Relaxed structures: Sc2CuSiN4

In Sc2CuSiN4, every Si atom was replaced by Ge or Sn. Each began in the structure of Sc2CuSiN4, and the atoms and the lattice relaxed within its symmetry.

Sc2CuGeN4 (P-6m2), held on the lattice of Sc2CuSiN4, relaxed in PBEsol (Quantum ESPRESSO):
{"group": "P-6m2", "cell": {"a": 3.351, "c": 9.401}, "sites": [["Cu", "1f", "2/3", "1/3", 0.5], ["Ge", "1e", "2/3", "1/3", 0], ["N", "1a", 0, 0, 0], ["N", "1d", "1/3", "2/3", 0.5], ["N", "2i", "2/3", "1/3", 0.214], ["Sc", "2h", "1/3", "2/3", 0.2761]]}
